Relaxed point defects in HgTe4Zn3 (P3m1)

Each is one defect in a periodic cell, named by the atoms that it adds and removes. Nearby atoms may have rearranged, and its site needn't be the most stable one. Unless it was free, the lattice is the bulk crystal's, which may come from another functional.

One Te vacancy (Hg7Te27Zn21, charge +2), relaxed in r2SCAN+rVV10:
55
Lattice="-8.7151 -7.5475 0 -10.8938 3.7737 0 0 0 -14.4446" pbc="T T T"
Hg -12.817 -5.095 -14.38
Hg -2.412 -1.391 -14.377
Hg -6.603 -1.086 -14.376
Hg -9.054 -4.787 -14.257
Hg -14.898 -1.082 -14.251
Hg -8.694 2.068 -14.289
Te -10.887 -1.261 -11.752
Te -13.058 -5.023 -11.64
Te -8.718 -5.022 -11.573
Te -15.233 -1.257 -11.567
Te -6.523 -1.252 -11.627
Te -2.176 -1.265 -11.639
Te -8.72 2.497 -11.594
Zn -10.916 -6.3 -10.776
Zn -17.425 -2.523 -10.816
Zn -13.003 -2.503 -10.792
Zn -8.725 -2.457 -10.802
Zn -4.341 -2.482 -10.76
Zn -10.914 1.205 -10.803
Zn -6.509 1.257 -10.778
Te -10.897 -6.303 -8.15
Te -17.442 -2.525 -8.17
Te -13.059 -2.514 -8.161
Te -8.725 -2.49 -8.176
Te -10.918 1.245 -8.173
Te -6.529 1.266 -8.153
Te -4.381 -2.496 -8.143
Zn -15.245 -1.259 -7.353
Zn -13.067 -5.03 -7.302
Zn -8.739 -5.012 -7.349
Zn -10.898 -1.263 -7.292
Zn -6.562 -1.253 -7.297
Zn -2.186 -1.279 -7.3
Zn -8.739 2.475 -7.342
Te -13.065 -5.027 -4.657
Te -8.758 -5.007 -4.677
Te -2.185 -1.262 -4.655
Te -15.201 -1.244 -4.683
Te -8.719 2.474 -4.667
Te -10.888 -1.252 -4.647
Te -6.539 -1.252 -4.648
Zn -17.427 -2.503 -4.448
Zn -4.361 -2.499 -3.852
Zn -10.912 -6.297 -3.838
Zn -13.042 -2.521 -3.831
Zn -8.705 -2.496 -3.831
Zn -10.908 1.262 -3.824
Zn -6.516 1.258 -3.83
Te -10.74 -6.426 -1.201
Te -13.13 -2.595 -1.198
Te -4.567 -2.581 -1.213
Te -8.689 -2.476 -1.196
Te -10.959 1.398 -1.192
Te -6.424 1.403 -1.194
Hg -10.962 -1.193 -0.129

One Te vacancy (Hg7Te27Zn21, charge -2), relaxed in r2SCAN+rVV10:
55
Lattice="-8.7151 -7.5475 0 -10.8938 3.7737 0 0 0 -14.4446" pbc="T T T"
Hg -15.778 -2.293 -14.24
Te -8.707 -5.035 -11.861
Te -13.085 -5.027 -11.734
Te -6.571 -1.23 -11.715
Te -2.203 -1.226 -11.71
Te -10.913 -1.252 -11.643
Te -15.312 -1.237 -11.586
Te -8.77 2.514 -11.575
Zn -10.838 -6.215 -10.884
Zn -8.703 -2.595 -10.871
Zn -17.547 -2.483 -10.759
Zn -13.114 -2.523 -10.847
Zn -4.384 -2.432 -10.843
Zn -10.946 1.277 -10.789
Zn -6.559 1.285 -10.815
Te -10.957 -6.281 -8.198
Te -4.403 -2.481 -8.157
Te -8.759 -2.446 -8.189
Te -17.493 -2.487 -8.106
Te -13.098 -2.509 -8.15
Te -10.956 1.298 -8.101
Te -6.569 1.281 -8.121
Zn -8.812 -4.98 -7.377
Zn -15.286 -1.246 -7.307
Zn -13.094 -5.028 -7.23
Zn -10.945 -1.233 -7.229
Zn -6.578 -1.25 -7.226
Zn -2.24 -1.227 -7.22
Zn -8.757 2.54 -7.229
Te -8.858 -4.932 -4.769
Te -15.254 -1.214 -4.663
Te -13.083 -5.004 -4.57
Te -10.934 -1.192 -4.566
Te -6.573 -1.244 -4.562
Te -2.226 -1.225 -4.56
Te -8.729 2.585 -4.561
Zn -17.528 -2.355 -3.997
Zn -13.102 -2.484 -3.674
Zn -10.904 1.335 -3.666
Zn -6.532 1.275 -3.663
Zn -10.9 -6.264 -3.629
Zn -8.77 -2.469 -3.628
Zn -4.399 -2.488 -3.622
Hg -7.242 -5.513 -1.567
Te -10.446 -6.217 -1.052
Te -6.487 1.265 -1.054
Te -4.372 -2.967 -1.049
Te -8.795 -2.83 -1.042
Te -13.18 -2.348 -1.047
Te -10.779 1.458 -1.03
Hg -12.817 -5.016 -0.221
Hg -6.534 -1.399 -0.205
Hg -2.438 -1.198 -0.18
Hg -17.388 -4.467 -0.082
Hg -10.776 -1.151 -0.031

One Te vacancy (Hg7Te27Zn21, charge -3, atomic moments summing to 0.6 μB), relaxed in r2SCAN+rVV10:
55
Lattice="-8.7151 -7.5475 0 -10.8938 3.7737 0 0 0 -14.4446" pbc="T T T"
Hg -16.066 -1.729 -14.13
Te -8.673 -5.045 -11.833
Te -13.059 -5.045 -11.743
Te -10.889 -1.256 -11.668
Te -6.539 -1.251 -11.71
Te -2.168 -1.256 -11.739
Te -8.722 2.516 -11.634
Te -15.228 -1.247 -11.423
Zn -10.82 -6.251 -10.914
Zn -8.696 -2.588 -10.879
Zn -13.016 -2.563 -10.796
Zn -4.345 -2.434 -10.808
Zn -10.888 1.287 -10.81
Zn -6.549 1.274 -10.833
Zn -17.506 -2.517 -10.748
Te -10.971 -6.303 -8.216
Te -8.743 -2.452 -8.197
Te -17.502 -2.517 -8.094
Te -13.077 -2.527 -8.107
Te -4.384 -2.475 -8.12
Te -10.954 1.264 -8.111
Te -6.554 1.263 -8.13
Zn -8.833 -4.989 -7.406
Zn -15.287 -1.258 -7.309
Zn -13.096 -5.042 -7.211
Zn -10.92 -1.258 -7.195
Zn -6.573 -1.255 -7.21
Zn -2.209 -1.234 -7.193
Zn -8.755 2.496 -7.24
Te -8.869 -4.949 -4.81
Te -15.288 -1.247 -4.677
Te -13.092 -5.041 -4.563
Te -8.74 2.528 -4.586
Te -6.59 -1.259 -4.548
Te -2.215 -1.25 -4.543
Te -10.969 -1.238 -4.544
Zn -17.563 -2.432 -3.958
Zn -10.887 -6.271 -3.632
Zn -13.153 -2.519 -3.644
Zn -8.79 -2.507 -3.617
Zn -4.406 -2.527 -3.645
Zn -10.912 1.282 -3.619
Zn -6.539 1.261 -3.62
Hg -7.226 -5.376 -1.641
Te -10.394 -6.175 -1.065
Te -8.8 -2.829 -1.021
Te -4.345 -2.82 -1.046
Te -13.409 -2.421 -1.046
Te -10.65 1.338 -1.019
Te -6.541 1.333 -1.019
Hg -12.803 -5.06 -0.268
Hg -2.232 -1.228 -0.285
Hg -17.402 -4.159 -0.222
Hg -6.586 -1.325 -0.232
Hg -11.002 -1.293 -0.123

One Hg vacancy (Hg6Te28Zn21, charge -2), loosely relaxed in r2SCAN+rVV10:
55
Lattice="-8.7151 -7.5475 0 -10.8938 3.7737 0 0 0 -14.4446" pbc="T T T"
Te -8.706 -5.039 -11.897
Te -13.063 -5.051 -11.7
Te -15.26 -1.264 -11.698
Te -10.873 -1.275 -11.691
Te -6.55 -1.273 -11.701
Te -2.17 -1.241 -11.688
Te -8.704 2.539 -11.692
Zn -10.794 -6.221 -10.862
Zn -8.703 -2.631 -10.858
Zn -13.069 -2.518 -10.873
Zn -4.353 -2.508 -10.862
Zn -17.511 -2.447 -10.852
Zn -10.879 1.256 -10.863
Zn -6.536 1.25 -10.853
Te -10.893 -6.281 -8.186
Te -17.435 -2.514 -8.179
Te -13.078 -2.512 -8.186
Te -8.727 -2.522 -8.188
Te -4.361 -2.507 -8.18
Te -10.893 1.265 -8.178
Te -6.536 1.253 -8.174
Zn -13.069 -5.034 -7.278
Zn -8.718 -5.041 -7.283
Zn -15.261 -1.265 -7.286
Zn -10.899 -1.264 -7.285
Zn -6.561 -1.279 -7.285
Zn -2.178 -1.252 -7.283
Zn -8.716 2.518 -7.275
Te -8.715 -5.032 -4.664
Te -13.058 -5.024 -4.626
Te -15.273 -1.257 -4.638
Te -10.891 -1.269 -4.635
Te -6.54 -1.263 -4.629
Te -2.164 -1.244 -4.631
Te -8.714 2.539 -4.621
Zn -4.341 -2.504 -3.754
Zn -6.531 1.264 -3.762
Zn -13.094 -2.491 -3.736
Zn -8.711 -2.512 -3.669
Zn -10.88 1.247 -3.741
Zn -10.891 -6.285 -3.647
Zn -17.434 -2.494 -3.63
Te -10.547 -6.09 -1.075
Te -8.749 -2.924 -1.093
Te -13.124 -2.497 -1.116
Te -4.335 -2.497 -1.139
Te -17.821 -2.296 -1.058
Te -6.531 1.239 -1.137
Te -10.846 1.253 -1.119
Hg -12.921 -5.152 -0.116
Hg -15.447 -1.362 -0.101
Hg -6.731 -1.369 -0.128
Hg -10.741 -1.33 -0.101
Hg -2.181 -1.087 -0.103
Hg -8.652 2.727 -0.104

One Hg vacancy (Hg6Te28Zn21, charge -1, atomic moments summing to 0.7 μB), relaxed in r2SCAN+rVV10:
55
Lattice="-8.7151 -7.5475 0 -10.8938 3.7737 0 0 0 -14.4446" pbc="T T T"
Te -8.705 -5.031 -11.921
Te -13.045 -5.059 -11.68
Te -15.276 -1.273 -11.677
Te -10.871 -1.278 -11.687
Te -6.555 -1.273 -11.691
Te -2.169 -1.238 -11.675
Te -8.705 2.546 -11.689
Zn -13.067 -2.521 -10.87
Zn -4.359 -2.512 -10.858
Zn -10.875 1.252 -10.861
Zn -10.762 -6.218 -10.846
Zn -8.705 -2.64 -10.848
Zn -17.543 -2.445 -10.835
Zn -6.539 1.251 -10.849
Te -10.895 -6.284 -8.182
Te -17.436 -2.514 -8.174
Te -13.083 -2.511 -8.188
Te -8.728 -2.517 -8.187
Te -4.361 -2.507 -8.18
Te -10.894 1.263 -8.183
Te -6.536 1.254 -8.176
Zn -13.07 -5.033 -7.288
Zn -8.721 -5.038 -7.31
Zn -15.264 -1.264 -7.288
Zn -10.903 -1.264 -7.293
Zn -6.56 -1.276 -7.294
Zn -2.176 -1.255 -7.291
Zn -8.717 2.515 -7.29
Te -8.711 -5.024 -4.687
Te -13.057 -5.034 -4.626
Te -15.286 -1.269 -4.629
Te -10.896 -1.272 -4.636
Te -6.546 -1.266 -4.631
Te -2.169 -1.247 -4.627
Te -8.715 2.526 -4.628
Zn -13.094 -2.502 -3.757
Zn -4.351 -2.51 -3.775
Zn -10.882 1.246 -3.756
Zn -6.531 1.26 -3.78
Zn -10.864 -6.272 -3.705
Zn -17.462 -2.512 -3.667
Zn -8.715 -2.511 -3.686
Te -10.55 -6.125 -1.1
Te -8.751 -2.925 -1.101
Te -13.147 -2.483 -1.124
Te -4.338 -2.469 -1.14
Te -17.847 -2.294 -1.076
Te -10.821 1.229 -1.124
Te -6.509 1.251 -1.135
Hg -12.921 -5.095 -0.063
Hg -6.73 -1.35 -0.089
Hg -10.745 -1.344 -0.071
Hg -2.119 -1.13 -0.056
Hg -8.645 2.739 -0.082
Hg -15.442 -1.308 -0.047

One interstitial Te atom (Hg7Te29Zn21, charge -2), relaxed in r2SCAN+rVV10:
57
Lattice="-8.7151 -7.5475 0 -10.8938 3.7737 0 0 0 -14.4446" pbc="T T T"
Hg -6.559 -1.298 -14.347
Hg -8.508 2.554 -14.167
Hg -8.899 -4.884 -14.138
Hg -2.276 -1.459 -14.12
Te -19.558 -3.771 -11.998
Te -12.628 -4.953 -11.756
Te -11.167 -0.913 -11.754
Te -15.403 -1.655 -11.742
Te -6.577 -1.263 -11.567
Te -8.528 -4.226 -11.507
Te -2.993 -1.446 -11.481
Te -8.089 1.933 -11.527
Zn -10.377 -5.966 -10.852
Zn -13.066 -2.509 -10.876
Zn -11.447 1.542 -10.861
Zn -17.341 -3.146 -10.829
Zn -4.84 -3.055 -10.8
Zn -8.998 -1.842 -10.78
Zn -5.794 1.131 -10.827
Te -10.848 -6.292 -8.239
Te -4.421 -2.599 -8.157
Te -17.451 -2.545 -8.232
Te -13.074 -2.512 -8.194
Te -8.763 -2.399 -8.154
Te -6.418 1.244 -8.176
Te -10.897 1.301 -8.241
Zn -8.728 -5.002 -7.369
Zn -2.191 -1.287 -7.359
Zn -8.673 2.501 -7.363
Zn -12.995 -5.033 -7.298
Zn -15.285 -1.335 -7.295
Zn -6.529 -1.255 -7.292
Zn -10.949 -1.192 -7.284
Te -8.673 -5.019 -4.695
Te -6.541 -1.255 -4.652
Te -2.189 -1.231 -4.681
Te -8.705 2.496 -4.686
Te -13.017 -5.015 -4.648
Te -15.254 -1.285 -4.648
Te -10.924 -1.203 -4.635
Zn -13.063 -2.503 -3.761
Zn -8.732 -2.492 -3.824
Zn -4.363 -2.517 -3.819
Zn -6.494 1.269 -3.82
Zn -10.835 -6.257 -3.738
Zn -17.415 -2.547 -3.738
Zn -10.913 1.314 -3.708
Te -13.097 -2.518 -1.154
Te -8.736 -2.494 -1.212
Te -4.393 -2.532 -1.205
Te -6.518 1.212 -1.209
Te -10.781 -6.425 -1.118
Te -17.633 -2.553 -1.125
Te -10.86 1.436 -1.082
Hg -12.99 -5.12 -0.114
Hg -15.406 -1.321 -0.106
Hg -10.902 -1.148 -0.116

One interstitial Te atom (Hg7Te29Zn21, charge -1, atomic moments summing to 0.6 μB), relaxed in r2SCAN+rVV10:
57
Lattice="-8.7151 -7.5475 0 -10.8938 3.7737 0 0 0 -14.4446" pbc="T T T"
Hg -6.548 -1.263 -14.38
Hg -8.887 -4.866 -14.255
Hg -2.314 -1.528 -14.306
Hg -8.558 2.561 -14.208
Te -8.847 -7.449 -11.895
Te -12.69 -4.981 -11.761
Te -15.402 -1.69 -11.723
Te -11.106 -1.013 -11.727
Te -8.433 -4.258 -11.599
Te -2.884 -1.526 -11.617
Te -6.428 -1.258 -11.592
Te -8.214 1.929 -11.558
Zn -13.068 -2.551 -10.854
Zn -11.247 1.455 -10.853
Zn -10.428 -5.773 -10.752
Zn -17.399 -3.134 -10.787
Zn -5.897 1.178 -10.782
Zn -4.737 -3.102 -10.736
Zn -8.874 -1.86 -10.748
Te -10.864 -6.257 -8.197
Te -17.462 -2.535 -8.209
Te -13.076 -2.504 -8.19
Te -10.899 1.301 -8.219
Te -6.434 1.273 -8.155
Te -4.414 -2.585 -8.146
Te -8.754 -2.41 -8.148
Zn -2.187 -1.27 -7.36
Zn -13.008 -5.005 -7.258
Zn -8.725 -5.002 -7.318
Zn -15.281 -1.332 -7.286
Zn -10.946 -1.198 -7.28
Zn -6.536 -1.235 -7.292
Zn -8.686 2.515 -7.33
Te -8.68 -5.016 -4.662
Te -6.543 -1.249 -4.66
Te -2.183 -1.227 -4.687
Te -8.706 2.496 -4.671
Te -13.037 -5.011 -4.623
Te -15.256 -1.29 -4.649
Te -10.927 -1.212 -4.64
Zn -4.359 -2.519 -3.866
Zn -13.066 -2.499 -3.761
Zn -8.733 -2.481 -3.83
Zn -6.505 1.263 -3.807
Zn -10.856 -6.254 -3.744
Zn -17.416 -2.548 -3.749
Zn -10.909 1.302 -3.736
Te -4.459 -2.588 -1.254
Te -8.741 -2.446 -1.216
Te -6.526 1.242 -1.192
Te -10.796 -6.439 -1.121
Te -17.626 -2.555 -1.128
Te -13.101 -2.509 -1.15
Te -10.849 1.408 -1.109
Hg -12.98 -5.102 -0.133
Hg -15.397 -1.353 -0.073
Hg -10.925 -1.153 -0.092

One interstitial Hg atom (Hg8Te28Zn21, charge +2), relaxed in r2SCAN+rVV10:
57
Lattice="-8.7151 -7.5475 0 -10.8938 3.7737 0 0 0 -14.4446" pbc="T T T"
Hg -6.58 -1.275 -14.365
Hg -13.453 -4.933 -14.254
Hg -10.971 -1.689 -14.278
Hg -14.846 -1.116 -14.347
Te -2.156 -1.253 -11.765
Te -8.711 -5.024 -11.75
Te -15.216 -1.228 -11.657
Te -8.704 2.533 -11.743
Te -13.069 -5.017 -11.59
Te -10.863 -1.268 -11.613
Te -6.517 -1.247 -11.644
Zn -10.848 -6.305 -10.877
Zn -17.431 -2.494 -10.905
Zn -10.878 1.302 -10.884
Zn -13.058 -2.481 -10.785
Zn -8.669 -2.543 -10.813
Zn -4.309 -2.472 -10.828
Zn -6.56 1.276 -10.802
Te -17.44 -2.508 -8.266
Te -10.899 1.272 -8.251
Te -10.888 -6.294 -8.248
Te -13.083 -2.509 -8.184
Te -8.712 -2.53 -8.203
Te -4.352 -2.499 -8.212
Te -6.566 1.268 -8.19
Zn -8.719 -5.057 -7.366
Zn -13.07 -5.047 -7.402
Zn -15.276 -1.26 -7.386
Zn -10.895 -1.255 -7.406
Zn -6.543 -1.266 -7.374
Zn -2.172 -1.259 -7.364
Zn -8.748 2.538 -7.363
Te -13.067 -5.016 -4.77
Te -15.253 -1.243 -4.751
Te -10.88 -1.249 -4.774
Te -8.71 -5.046 -4.716
Te -6.526 -1.247 -4.736
Te -2.143 -1.234 -4.713
Te -8.736 2.56 -4.712
Zn -13.061 -2.489 -4.02
Zn -8.71 -2.521 -3.989
Zn -4.319 -2.49 -3.977
Zn -6.545 1.301 -4.022
Zn -10.912 -6.253 -3.887
Zn -10.876 1.24 -3.89
Zn -17.403 -2.472 -3.848
Te -6.463 1.162 -1.355
Te -13.065 -2.625 -1.335
Te -4.516 -2.579 -1.323
Te -8.728 -2.352 -1.336
Te -11.103 -6.159 -1.235
Te -17.261 -2.373 -1.193
Te -10.916 0.962 -1.241
Hg -10.907 3.736 -1.245
Hg -8.747 -4.747 -0.051
Hg -2.4 -1.441 -0.072
Hg -8.526 2.343 -0.045

One interstitial Hg atom (Hg8Te28Zn21, charge +1, atomic moments summing to 0.6 μB), relaxed in r2SCAN+rVV10:
57
Lattice="-8.7151 -7.5475 0 -10.8938 3.7737 0 0 0 -14.4446" pbc="T T T"
Hg -10.947 -1.57 -14.363
Hg -6.583 -1.268 -14.418
Hg -15.042 -1.075 -14.387
Hg -13.339 -5.016 -14.325
Te -8.712 -5.026 -11.706
Te -15.238 -1.252 -11.656
Te -6.53 -1.259 -11.663
Te -2.171 -1.259 -11.72
Te -8.708 2.521 -11.707
Te -13.073 -5.029 -11.614
Te -10.891 -1.26 -11.643
Zn -10.863 -6.306 -10.857
Zn -17.44 -2.51 -10.86
Zn -10.887 1.291 -10.862
Zn -13.063 -2.495 -10.808
Zn -8.704 -2.517 -10.833
Zn -4.337 -2.502 -10.841
Zn -6.547 1.26 -10.825
Te -10.893 -6.285 -8.22
Te -17.432 -2.506 -8.221
Te -13.075 -2.51 -8.187
Te -8.717 -2.503 -8.206
Te -4.364 -2.509 -8.212
Te -10.897 1.262 -8.223
Te -6.54 1.266 -8.198
Zn -13.071 -5.031 -7.36
Zn -8.721 -5.031 -7.376
Zn -15.252 -1.262 -7.357
Zn -10.9 -1.26 -7.358
Zn -6.542 -1.259 -7.355
Zn -2.182 -1.265 -7.379
Zn -8.724 2.519 -7.376
Te -13.064 -5.014 -4.722
Te -8.709 -5.001 -4.733
Te -15.218 -1.25 -4.715
Te -10.875 -1.26 -4.719
Te -6.531 -1.254 -4.71
Te -2.195 -1.267 -4.736
Te -8.679 2.513 -4.737
Zn -10.91 -6.267 -3.854
Zn -17.39 -2.478 -3.873
Zn -13.04 -2.501 -3.886
Zn -8.699 -2.497 -3.878
Zn -4.366 -2.515 -3.879
Zn -10.876 1.237 -3.87
Zn -6.502 1.26 -3.889
Hg -10.89 3.751 -2.412
Te -4.389 -2.441 -1.25
Te -6.588 1.214 -1.263
Te -13.127 -2.58 -1.248
Te -8.708 -2.506 -1.247
Te -17.277 -2.43 -1.162
Te -10.906 1.026 -1.163
Te -11.046 -6.176 -1.149
Hg -2.166 -1.266 -0.057
Hg -8.703 -5.014 -0.04
Hg -8.736 2.488 -0.041

One interstitial Zn atom (Hg7Te28Zn22, charge +2), relaxed in r2SCAN+rVV10:
57
Lattice="-8.7151 -7.5475 0 -10.8938 3.7737 0 0 0 -14.4446" pbc="T T T"
Hg -8.734 -4.777 -14.421
Hg -8.503 2.402 -14.432
Hg -13.334 -4.954 -14.279
Hg -11.017 -1.575 -14.309
Hg -6.613 -1.28 -14.337
Hg -14.976 -1.121 -14.317
Te -8.705 -5.021 -11.682
Te -2.168 -1.259 -11.715
Te -8.698 2.521 -11.689
Te -13.057 -5.03 -11.589
Te -15.23 -1.252 -11.613
Te -6.521 -1.261 -11.614
Te -10.882 -1.25 -11.616
Zn -10.856 -6.308 -10.835
Zn -17.435 -2.514 -10.841
Zn -13.047 -2.498 -10.766
Zn -8.696 -2.516 -10.793
Zn -4.319 -2.492 -10.792
Zn -10.886 1.296 -10.844
Zn -6.543 1.26 -10.788
Te -10.885 -6.289 -8.208
Te -17.435 -2.512 -8.211
Te -13.072 -2.509 -8.157
Te -8.719 -2.513 -8.178
Te -4.352 -2.509 -8.176
Te -10.896 1.268 -8.215
Te -6.543 1.266 -8.172
Zn -13.064 -5.04 -7.354
Zn -6.541 -1.266 -7.351
Zn -8.715 -5.04 -7.349
Zn -15.261 -1.266 -7.349
Zn -10.895 -1.25 -7.348
Zn -2.173 -1.259 -7.347
Zn -8.731 2.519 -7.35
Te -13.058 -5.024 -4.715
Te -8.707 -5.041 -4.7
Te -15.244 -1.254 -4.71
Te -6.531 -1.258 -4.704
Te -10.882 -1.236 -4.71
Te -2.166 -1.245 -4.697
Te -8.72 2.533 -4.699
Zn -13.052 -2.497 -3.959
Zn -6.529 1.275 -3.955
Zn -10.889 -6.277 -3.88
Zn -17.414 -2.497 -3.877
Zn -8.712 -2.517 -3.933
Zn -4.341 -2.509 -3.929
Zn -10.889 1.276 -3.874
Te -13.126 -2.582 -1.288
Te -4.516 -2.559 -1.277
Te -8.764 -2.375 -1.279
Te -6.451 1.164 -1.292
Te -10.955 -6.251 -1.211
Te -17.399 -2.468 -1.203
Te -10.883 1.151 -1.207
Zn -10.905 3.747 -1.21
Hg -2.383 -1.417 -0.02

One interstitial Zn atom (Hg7Te28Zn22, charge +1, atomic moments summing to 0.6 μB), relaxed in r2SCAN+rVV10:
57
Lattice="-8.7151 -7.5475 0 -10.8938 3.7737 0 0 0 -14.4446" pbc="T T T"
Hg -8.676 -4.932 -14.436
Hg -11.038 -1.471 -14.367
Hg -6.649 -1.273 -14.382
Hg -13.17 -4.972 -14.336
Hg -15.157 -1.104 -14.346
Te -8.711 -5.035 -11.67
Te -2.179 -1.267 -11.69
Te -8.714 2.511 -11.682
Te -13.067 -5.04 -11.604
Te -15.247 -1.266 -11.614
Te -10.896 -1.269 -11.631
Te -6.537 -1.261 -11.633
Zn -10.869 -6.307 -10.82
Zn -17.443 -2.526 -10.818
Zn -13.056 -2.513 -10.777
Zn -8.708 -2.524 -10.798
Zn -4.346 -2.507 -10.802
Zn -10.893 1.272 -10.833
Zn -6.548 1.264 -10.798
Te -10.891 -6.287 -8.183
Te -17.43 -2.515 -8.181
Te -13.066 -2.513 -8.154
Te -8.716 -2.512 -8.17
Te -4.357 -2.504 -8.173
Te -10.893 1.263 -8.191
Te -6.54 1.259 -8.167
Zn -13.072 -5.039 -7.319
Zn -8.716 -5.04 -7.333
Zn -15.25 -1.261 -7.337
Zn -10.894 -1.257 -7.314
Zn -6.542 -1.266 -7.315
Zn -2.174 -1.262 -7.331
Zn -8.721 2.513 -7.323
Te -13.057 -5.02 -4.684
Te -8.708 -5.021 -4.687
Te -6.533 -1.252 -4.676
Te -2.177 -1.251 -4.682
Te -15.221 -1.249 -4.701
Te -10.874 -1.241 -4.68
Te -8.699 2.523 -4.677
Zn -17.402 -2.481 -3.872
Zn -13.04 -2.5 -3.882
Zn -8.701 -2.507 -3.862
Zn -4.358 -2.513 -3.871
Zn -6.51 1.267 -3.859
Zn -10.887 -6.276 -3.834
Zn -10.889 1.277 -3.828
Zn -10.878 3.751 -2.097
Te -10.917 -6.259 -1.173
Te -17.377 -2.494 -1.207
Te -13.195 -2.541 -1.243
Te -8.782 -2.462 -1.227
Te -4.462 -2.477 -1.236
Te -10.873 1.161 -1.165
Te -6.464 1.206 -1.228
Hg -2.255 -1.343 -0.021
Hg -8.593 2.453 -0.008

Te in place of one Hg atom (Hg6Te29Zn21, charge +2), loosely relaxed in r2SCAN+rVV10:
56
Lattice="-8.7151 -7.5475 0 -10.8938 3.7737 0 0 0 -14.4446" pbc="T T T"
Hg -2.102 -1.375 -14.384
Hg -11.062 -1.253 -14.365
Hg -15.215 -1.114 -14.35
Hg -8.666 2.451 -14.367
Hg -13.15 -4.937 -14.333
Hg -6.518 -1.268 -14.347
Te -13.065 -5.034 -11.608
Te -15.255 -1.261 -11.619
Te -10.883 -1.253 -11.632
Te -6.548 -1.265 -11.61
Te -2.174 -1.253 -11.639
Te -8.709 2.531 -11.627
Te -8.718 -5.029 -11.494
Zn -10.897 -6.298 -10.759
Zn -13.053 -2.5 -10.793
Zn -8.715 -2.499 -10.751
Zn -4.355 -2.507 -10.792
Zn -10.888 1.271 -10.795
Zn -6.539 1.257 -10.793
Zn -17.424 -2.51 -10.75
Te -13.074 -2.51 -8.161
Te -4.36 -2.514 -8.164
Te -10.897 1.257 -8.165
Te -6.536 1.26 -8.164
Te -10.905 -6.302 -8.135
Te -17.42 -2.523 -8.128
Te -8.709 -2.496 -8.134
Zn -8.72 -5.034 -7.359
Zn -13.083 -5.03 -7.313
Zn -15.245 -1.26 -7.303
Zn -10.905 -1.261 -7.308
Zn -6.524 -1.254 -7.302
Zn -2.181 -1.285 -7.307
Zn -8.721 2.494 -7.314
Te -13.081 -5.028 -4.668
Te -8.708 -5.029 -4.698
Te -15.232 -1.253 -4.66
Te -10.903 -1.257 -4.665
Te -6.524 -1.253 -4.652
Te -2.168 -1.284 -4.66
Te -8.712 2.491 -4.668
Zn -10.878 -6.292 -3.975
Zn -17.428 -2.521 -3.968
Zn -8.71 -2.51 -3.922
Zn -13.058 -2.518 -3.848
Zn -4.357 -2.513 -3.842
Zn -10.882 1.256 -3.83
Zn -6.531 1.259 -3.827
Te -11.012 -6.341 -1.29
Te -17.343 -2.551 -1.28
Te -13.162 -2.505 -1.205
Te -8.776 -2.423 -1.243
Te -4.357 -2.444 -1.2
Te -10.818 1.237 -1.186
Te -6.5 1.235 -1.183
Te -8.743 -5.106 -0.237

Te in place of one Hg atom (Hg6Te29Zn21, charge +1, atomic moments summing to 0.6 μB), loosely relaxed in r2SCAN+rVV10:
56
Lattice="-8.7151 -7.5475 0 -10.8938 3.7737 0 0 0 -14.4446" pbc="T T T"
Hg -2.103 -1.322 -14.362
Hg -8.616 2.37 -14.366
Hg -13.169 -4.855 -14.274
Hg -6.51 -1.329 -14.333
Hg -11.066 -1.214 -14.331
Hg -15.226 -1.141 -14.325
Te -8.701 -5.018 -11.66
Te -13.048 -5.033 -11.563
Te -15.265 -1.267 -11.597
Te -10.866 -1.262 -11.603
Te -6.545 -1.267 -11.595
Te -2.17 -1.232 -11.617
Te -8.708 2.541 -11.622
Zn -10.797 -6.245 -10.753
Zn -17.495 -2.468 -10.752
Zn -13.059 -2.487 -10.788
Zn -4.345 -2.508 -10.798
Zn -10.884 1.27 -10.803
Zn -6.546 1.262 -10.795
Zn -8.696 -2.583 -10.741
Te -13.073 -2.503 -8.157
Te -4.361 -2.515 -8.167
Te -10.894 1.26 -8.168
Te -6.541 1.256 -8.166
Te -10.891 -6.293 -8.125
Te -17.43 -2.519 -8.122
Te -8.712 -2.51 -8.12
Zn -13.084 -5.03 -7.333
Zn -8.717 -5.036 -7.276
Zn -15.249 -1.261 -7.302
Zn -10.899 -1.257 -7.309
Zn -6.528 -1.26 -7.303
Zn -2.182 -1.283 -7.314
Zn -8.719 2.499 -7.307
Te -13.099 -5.013 -4.697
Te -6.516 -1.253 -4.66
Te -2.175 -1.286 -4.674
Te -15.231 -1.249 -4.666
Te -10.904 -1.242 -4.675
Te -8.715 2.484 -4.667
Te -8.704 -5.029 -4.624
Zn -10.919 -6.296 -3.951
Zn -17.396 -2.541 -3.899
Zn -13.054 -2.511 -3.851
Zn -8.71 -2.468 -3.884
Zn -4.357 -2.515 -3.82
Zn -10.891 1.264 -3.818
Zn -6.534 1.257 -3.813
Te -11.23 -6.396 -1.318
Te -17.23 -2.655 -1.257
Te -13.134 -2.477 -1.207
Te -4.341 -2.49 -1.179
Te -8.791 -2.309 -1.239
Te -6.439 1.189 -1.171
Te -10.844 1.272 -1.175
Te -8.79 -5.15 -0.682
